Computed properties of Ca3Si5 (P-62m)

This crystal was built from Sr3Si5 (P-62m; itself a constructed crystal) by replacing Sr by Ca.

How was it computed?
The geometry is from r2SCAN (our DFT code, 500 eV cutoff) under symmetry constraints. Values from the hybrid HSE06 (our DFT code) and PBEsol (our DFT code) follow a separate relaxation.

Computing times, on virtual CPUs of a shared AMD EPYC server
Method | k-points | One run
r2SCAN (our DFT code) | 6×6×8 | 48 s on 1 CPU
PBEsol (our DFT code) | 6×6×8 | 25 s on 1 CPU
mBEEF (VASP) | 6×6×8 | not given
r2SCAN+D3(BJ) (GPAW) | 6×6×8 | not given
HSE06 (our DFT code) | 5×5×7 | 72 s on 2 CPUs
One run is the wall time to compute the 8-atom cell from scratch, at fixed geometry with those k-points, plus any analysis of its bands, orbitals and charges, which differs between methods.

The resistivity is only the part that phonons cause in a perfect, ordered crystal, by the Boltzmann equation with harmonic phonons and no thermal expansion. In tests, half of 74 compounds measured 1.1 to 2 times r2SCAN's value, or 1.2 to 2.1 times PBEsol's, in part from their defects. A quarter measured more, carbides often several times as much, and a few about a third less than was computed. The mean over directions is the inverse of the mean conductivity, and is near a polycrystal's value. HSE06 tends to make a metal's bands too wide and its moments too large, so a GGA is often nearer to measurement.

Where are the atoms?
The crystal is hexagonal (P-62m). Its primitive cell in extended XYZ format, in Å:
8
Lattice="6.9396 0 0 -3.4698 6.0099 0 0 0 4.2852" pbc="T T T"
Si 0 4.007 2.143
Si 3.47 2.003 2.143
Si 4.693 0 2.143
Si 1.123 1.945 2.143
Si -2.347 4.064 2.143
Ca 2.322 0 0
Ca 2.309 3.999 0
Ca -1.161 2.011 0

What does the calculation predict?
Method | Formation energy (eV/atom) | Volume per atom (Å³) | Resistivity from phonons at 300 K (mean over directions), in μΩ cm | Bulk modulus (GPa)
r2SCAN | −0.432 | 22.34 | 72 | n/a
HSE06 | −0.355 | 22.29 | n/a | 53
PBEsol | −0.430 | 21.42 | 62 | 50

It has no band gap in r2SCAN, and the states at the Fermi level are mainly Si p and Ca d. It has none in HSE06 either.

What is known of its stability?
At 0 K, r2SCAN finds no imaginary vibration in a supercell of 96 atoms.